Relaxed surfaces of Ca2Ge7O16 (P-4b2)

Miller indices refer to the conventional cell with roughly a = 11.3 Å, c = 4.6 Å. A slab's termination, or an adsorbate's site, needn't be the most stable one. Unless it was free, the lattice is the bulk crystal's, which may come from another functional.

A (110) slab (4 Ca, 14 Ge and 32 O atoms), relaxed in r2SCAN:
50
Lattice="4.6513 0 0 0 16.0831 0 0 0 22.0247" pbc="T T F"
O 3.403 11.118 7.302
O 1.248 13.007 7.302
O 3.199 2.098 7.577
O 1.452 5.943 7.577
Ge 0 12.062 8.102
Ca 0 4.021 8.205
Ge 2.565 10.127 8.506
Ge 2.086 13.998 8.506
O 2.943 8.488 8.613
O 1.708 15.637 8.613
O 0.903 10.656 8.812
O 3.749 13.468 8.812
Ge 2.558 1.319 8.927
Ge 2.094 6.722 8.927
O 1.061 2.082 9.48
O 3.59 5.959 9.48
O 3.286 10.947 10.042
O 1.365 13.177 10.042
O 3.492 3.094 10.08
O 1.159 4.947 10.08
O 3.589 0.554 10.198
O 1.062 7.487 10.198
Ge 0 1.903 11.012
Ge 2.326 4.021 11.012
Ge 0 6.138 11.012
Ca 0 9.216 11.012
Ge 2.326 12.062 11.012
Ca 0 14.909 11.012
O 1.062 0.554 11.826
O 3.589 7.487 11.826
O 1.159 3.094 11.945
O 3.492 4.947 11.945
O 1.365 10.947 11.983
O 3.286 13.177 11.983
O 3.59 2.082 12.544
O 1.061 5.959 12.544
Ge 2.094 1.319 13.098
Ge 2.558 6.722 13.098
O 3.749 10.656 13.213
O 0.903 13.468 13.213
O 1.708 8.488 13.412
O 2.943 15.637 13.412
Ge 2.086 10.127 13.518
Ge 2.565 13.998 13.518
Ca 0 4.021 13.82
Ge 0 12.062 13.923
O 1.452 2.098 14.448
O 3.199 5.943 14.448
O 1.248 11.118 14.723
O 3.403 13.007 14.723

A (110) slab with OH added as an adsorbate (8 Ca, 28 Ge, 1 H and 65 O atoms, net moment 0.4 μB), relaxed in r2SCAN with the first 56 atoms held:
102
Lattice="9.3026 0 0 0 16.0831 0 0 0 22.0247" pbc="T T F"
O 3.403 11.118 6.052
O 8.054 11.118 6.052
O 1.248 13.007 6.052
O 5.899 13.007 6.052
O 3.199 2.098 6.327
O 7.851 2.098 6.327
O 1.452 5.943 6.327
O 6.103 5.943 6.327
Ge 0 12.062 6.852
Ge 4.651 12.062 6.852
Ca 0 4.021 6.955
Ca 4.651 4.021 6.955
Ge 2.565 10.127 7.256
Ge 7.217 10.127 7.256
Ge 2.086 13.998 7.256
Ge 6.737 13.998 7.256
O 2.943 8.488 7.363
O 7.595 8.488 7.363
O 1.708 15.637 7.363
O 6.359 15.637 7.363
O 0.903 10.656 7.562
O 5.554 10.656 7.562
O 3.749 13.468 7.562
O 8.4 13.468 7.562
Ge 2.558 1.319 7.677
Ge 7.209 1.319 7.677
Ge 2.094 6.722 7.677
Ge 6.745 6.722 7.677
O 1.061 2.082 8.23
O 5.712 2.082 8.23
O 3.59 5.959 8.23
O 8.242 5.959 8.23
O 3.492 3.094 8.83
O 8.143 3.094 8.83
O 1.159 4.947 8.83
O 5.811 4.947 8.83
O 3.286 10.947 8.792
O 7.938 10.947 8.792
O 1.365 13.177 8.792
O 6.016 13.177 8.792
O 3.589 0.554 8.948
O 8.241 0.554 8.948
O 1.062 7.487 8.948
O 5.713 7.487 8.948
Ge 0 1.903 9.762
Ge 4.651 1.903 9.762
Ge 2.326 4.021 9.762
Ge 6.977 4.021 9.762
Ge 0 6.138 9.762
Ge 4.651 6.138 9.762
Ca 0 9.216 9.762
Ca 4.651 9.216 9.762
Ge 2.326 12.062 9.762
Ge 6.977 12.062 9.762
Ca 0 14.909 9.762
Ca 4.651 14.909 9.762
O 1.058 0.565 10.499
O 5.739 0.577 10.548
O 3.569 7.483 10.564
O 8.224 7.495 10.562
O 5.943 10.964 10.641
O 1.165 3.113 10.732
O 5.801 3.126 10.711
O 3.515 4.932 10.677
O 8.148 4.945 10.667
O 1.324 10.919 10.686
O 3.575 12.877 10.656
O 7.939 13.193 10.716
O 3.6 2.089 11.292
O 8.255 2.11 11.298
O 1.056 5.961 11.288
O 5.712 6.009 11.298
Ge 2.23 1.086 11.738
Ge 6.82 1.228 11.811
Ge 2.501 6.824 11.847
O 1.01 13.409 11.829
O 5.539 13.696 11.849
O 2.998 15.48 11.801
Ge 7.149 6.888 11.861
O 8.312 10.715 11.889
O 3.704 10.538 11.953
O 1.634 8.474 12.153
O 6.334 8.591 12.159
Ge 2.045 10.13 12.241
Ge 6.625 10.277 12.244
O 7.653 15.663 12.152
Ge 4.425 12.25 12.26
Ge 7.192 14.016 12.253
Ca 4.654 4.156 12.526
Ca 9.218 4.213 12.499
Ge 9.299 12.103 12.559
Ge 2.263 14.29 12.859
O 6.126 2.093 13.125
O 1.526 1.549 13.23
O 3.159 5.955 13.152
O 7.815 6.02 13.155
O 5.745 11.403 13.228
O 1.156 11.086 13.421
O 3.365 13.041 13.412
O 8.09 13.061 13.421
H 1.38 15.995 14.028
O 1.457 15.02 14.199

A (110) slab (8 Ca, 28 Ge and 64 O atoms), relaxed in r2SCAN with the first 56 atoms held:
100
Lattice="9.3026 0 0 0 16.0831 0 0 0 22.0247" pbc="T T F"
O 3.403 11.118 6.052
O 8.054 11.118 6.052
O 1.248 13.007 6.052
O 5.899 13.007 6.052
O 3.199 2.098 6.327
O 7.851 2.098 6.327
O 1.452 5.943 6.327
O 6.103 5.943 6.327
Ge 0 12.062 6.852
Ge 4.651 12.062 6.852
Ca 0 4.021 6.955
Ca 4.651 4.021 6.955
Ge 2.565 10.127 7.256
Ge 7.217 10.127 7.256
Ge 2.086 13.998 7.256
Ge 6.737 13.998 7.256
O 2.943 8.488 7.363
O 7.595 8.488 7.363
O 1.708 15.637 7.363
O 6.359 15.637 7.363
O 0.903 10.656 7.562
O 5.554 10.656 7.562
O 3.749 13.468 7.562
O 8.4 13.468 7.562
Ge 2.558 1.319 7.677
Ge 7.209 1.319 7.677
Ge 2.094 6.722 7.677
Ge 6.745 6.722 7.677
O 1.061 2.082 8.23
O 5.712 2.082 8.23
O 3.59 5.959 8.23
O 8.242 5.959 8.23
O 3.492 3.094 8.83
O 8.143 3.094 8.83
O 1.159 4.947 8.83
O 5.811 4.947 8.83
O 3.286 10.947 8.792
O 7.938 10.947 8.792
O 1.365 13.177 8.792
O 6.016 13.177 8.792
O 3.589 0.554 8.948
O 8.241 0.554 8.948
O 1.062 7.487 8.948
O 5.713 7.487 8.948
Ge 0 1.903 9.762
Ge 4.651 1.903 9.762
Ge 2.326 4.021 9.762
Ge 6.977 4.021 9.762
Ge 0 6.138 9.762
Ge 4.651 6.138 9.762
Ca 0 9.216 9.762
Ca 4.651 9.216 9.762
Ge 2.326 12.062 9.762
Ge 6.977 12.062 9.762
Ca 0 14.909 9.762
Ca 4.651 14.909 9.762
O 0.981 0.562 10.578
O 5.703 0.601 10.602
O 3.565 7.486 10.574
O 8.215 7.515 10.566
O 1.156 3.125 10.747
O 5.76 3.136 10.695
O 3.512 4.927 10.692
O 8.121 4.974 10.665
O 1.309 10.959 10.72
O 5.945 10.968 10.658
O 3.609 12.777 10.681
O 7.933 13.186 10.742
O 3.013 15.162 11.173
O 8.236 2.138 11.305
O 1.041 5.986 11.298
O 5.703 6.031 11.308
O 3.538 1.981 11.399
Ge 2.383 0.722 11.593
Ge 6.77 1.319 11.877
Ge 2.512 6.813 11.862
Ge 7.126 6.931 11.856
O 8.302 10.724 11.946
O 0.948 13.49 11.89
O 5.524 13.708 11.885
O 1.617 8.49 12.146
O 3.688 10.553 12.091
O 6.306 8.617 12.172
O 7.627 15.702 12.173
Ge 2.018 10.142 12.271
Ge 6.607 10.299 12.263
Ge 4.415 12.264 12.306
Ge 7.177 14.06 12.265
Ca 9.144 4.346 12.485
Ca 4.743 4.186 12.554
Ge 9.269 12.127 12.593
Ge 2.342 14.373 12.61
O 6.128 2.166 13.196
O 3.146 5.964 13.183
O 7.783 6.075 13.165
O 1.96 16.016 13.209
O 5.746 11.435 13.263
O 1.153 11.141 13.445
O 3.347 13.195 13.414
O 8.078 13.109 13.451

A (110) slab (8 Ca, 28 Ge and 64 O atoms), relaxed in HSE06+D4 with the first 56 atoms held:
100
Lattice="9.3026 0 0 0 16.0831 0 0 0 22.0247" pbc="T T F"
O 3.403 11.118 6.052
O 8.054 11.118 6.052
O 1.248 13.007 6.052
O 5.899 13.007 6.052
O 3.199 2.098 6.327
O 7.851 2.098 6.327
O 1.452 5.943 6.327
O 6.103 5.943 6.327
Ge 0 12.062 6.852
Ge 4.651 12.062 6.852
Ca 0 4.021 6.955
Ca 4.651 4.021 6.955
Ge 2.565 10.127 7.256
Ge 7.217 10.127 7.256
Ge 2.086 13.998 7.256
Ge 6.737 13.998 7.256
O 2.943 8.488 7.363
O 7.595 8.488 7.363
O 1.708 15.637 7.363
O 6.359 15.637 7.363
O 0.903 10.656 7.562
O 5.554 10.656 7.562
O 3.749 13.468 7.562
O 8.4 13.468 7.562
Ge 2.558 1.319 7.677
Ge 7.209 1.319 7.677
Ge 2.094 6.722 7.677
Ge 6.745 6.722 7.677
O 1.061 2.082 8.23
O 5.712 2.082 8.23
O 3.59 5.959 8.23
O 8.242 5.959 8.23
O 3.492 3.094 8.83
O 8.143 3.094 8.83
O 1.159 4.947 8.83
O 5.811 4.947 8.83
O 3.286 10.947 8.792
O 7.938 10.947 8.792
O 1.365 13.177 8.792
O 6.016 13.177 8.792
O 3.589 0.554 8.948
O 8.241 0.554 8.948
O 1.062 7.487 8.948
O 5.713 7.487 8.948
Ge 0 1.903 9.762
Ge 4.651 1.903 9.762
Ge 2.326 4.021 9.762
Ge 6.977 4.021 9.762
Ge 0 6.138 9.762
Ge 4.651 6.138 9.762
Ca 0 9.216 9.762
Ca 4.651 9.216 9.762
Ge 2.326 12.062 9.762
Ge 6.977 12.062 9.762
Ca 0 14.909 9.762
Ca 4.651 14.909 9.762
O 0.973 0.562 10.569
O 5.698 0.605 10.593
O 3.574 7.482 10.567
O 8.224 7.511 10.557
O 5.948 10.963 10.645
O 1.158 3.121 10.738
O 5.761 3.135 10.684
O 3.512 4.929 10.682
O 8.121 4.976 10.657
O 1.319 10.95 10.708
O 3.607 12.772 10.676
O 7.926 13.195 10.727
O 3 15.152 11.139
O 8.231 2.137 11.29
O 1.048 5.986 11.284
O 5.71 6.032 11.295
O 3.531 1.97 11.375
Ge 2.383 0.711 11.562
Ge 2.515 6.814 11.843
Ge 7.131 6.929 11.836
Ge 6.769 1.318 11.856
O 8.296 10.743 11.913
O 0.953 13.471 11.862
O 5.529 13.693 11.866
O 1.637 8.49 12.129
O 3.685 10.561 12.073
O 6.332 8.619 12.157
Ge 6.611 10.299 12.241
Ge 7.174 14.06 12.241
O 7.61 15.699 12.15
Ge 2.023 10.142 12.252
Ge 4.418 12.26 12.288
Ca 4.746 4.188 12.53
Ca 9.152 4.352 12.46
Ge 9.268 12.127 12.567
Ge 2.341 14.363 12.574
O 7.795 6.079 13.141
O 6.122 2.16 13.172
O 3.152 5.967 13.16
O 5.747 11.427 13.235
O 1.964 16 13.167
O 1.145 11.135 13.412
O 8.082 13.112 13.416
O 3.346 13.194 13.38

A (110) slab with OH added as an adsorbate (8 Ca, 28 Ge, 1 H and 65 O atoms, net moment 1 μB), relaxed in HSE06+D4 with the first 56 atoms held:
102
Lattice="9.3026 0 0 0 16.0831 0 0 0 22.0247" pbc="T T F"
O 3.403 11.118 6.052
O 8.054 11.118 6.052
O 1.248 13.007 6.052
O 5.899 13.007 6.052
O 3.199 2.098 6.327
O 7.851 2.098 6.327
O 1.452 5.943 6.327
O 6.103 5.943 6.327
Ge 0 12.062 6.852
Ge 4.651 12.062 6.852
Ca 0 4.021 6.955
Ca 4.651 4.021 6.955
Ge 2.565 10.127 7.256
Ge 7.217 10.127 7.256
Ge 2.086 13.998 7.256
Ge 6.737 13.998 7.256
O 2.943 8.488 7.363
O 7.595 8.488 7.363
O 1.708 15.637 7.363
O 6.359 15.637 7.363
O 0.903 10.656 7.562
O 5.554 10.656 7.562
O 3.749 13.468 7.562
O 8.4 13.468 7.562
Ge 2.558 1.319 7.677
Ge 7.209 1.319 7.677
Ge 2.094 6.722 7.677
Ge 6.745 6.722 7.677
O 1.061 2.082 8.23
O 5.712 2.082 8.23
O 3.59 5.959 8.23
O 8.242 5.959 8.23
O 3.492 3.094 8.83
O 8.143 3.094 8.83
O 1.159 4.947 8.83
O 5.811 4.947 8.83
O 3.286 10.947 8.792
O 7.938 10.947 8.792
O 1.365 13.177 8.792
O 6.016 13.177 8.792
O 3.589 0.554 8.948
O 8.241 0.554 8.948
O 1.062 7.487 8.948
O 5.713 7.487 8.948
Ge 0 1.903 9.762
Ge 4.651 1.903 9.762
Ge 2.326 4.021 9.762
Ge 6.977 4.021 9.762
Ge 0 6.138 9.762
Ge 4.651 6.138 9.762
Ca 0 9.216 9.762
Ca 4.651 9.216 9.762
Ge 2.326 12.062 9.762
Ge 6.977 12.062 9.762
Ca 0 14.909 9.762
Ca 4.651 14.909 9.762
O 1.045 0.573 10.496
O 5.751 0.553 10.502
O 3.574 7.488 10.562
O 8.233 7.493 10.565
O 5.95 10.957 10.631
O 1.169 3.119 10.732
O 3.514 4.941 10.661
O 8.146 4.945 10.667
O 1.33 10.918 10.679
O 3.58 12.863 10.652
O 7.915 13.218 10.706
O 5.854 3.085 10.775
O 3.618 2.076 11.274
O 8.281 2.103 11.306
O 1.061 5.973 11.278
O 5.711 6.026 11.297
Ge 2.227 1.095 11.743
Ge 6.886 1.159 11.671
O 2.994 15.469 11.734
Ge 2.484 6.866 11.829
O 1.006 13.399 11.812
Ge 7.16 6.89 11.853
O 8.3 10.757 11.869
O 5.53 13.7 11.85
O 3.696 10.549 11.962
O 1.622 8.497 12.12
O 6.37 8.601 12.169
Ge 2.039 10.146 12.224
Ge 6.626 10.287 12.227
Ge 7.179 13.997 12.24
O 7.625 15.655 12.174
Ge 4.409 12.259 12.253
Ca 4.558 4.34 12.518
Ca 9.272 4.252 12.477
Ge 0 12.115 12.553
Ge 2.256 14.319 12.824
O 6.115 2.043 13.024
O 3.138 6.016 13.141
O 7.813 6.014 13.146
O 1.581 1.527 13.238
O 5.742 11.416 13.199
O 1.144 11.085 13.406
O 3.346 13.061 13.386
O 8.092 13.074 13.407
H 1.425 0.017 13.914
O 1.438 15.104 14.11
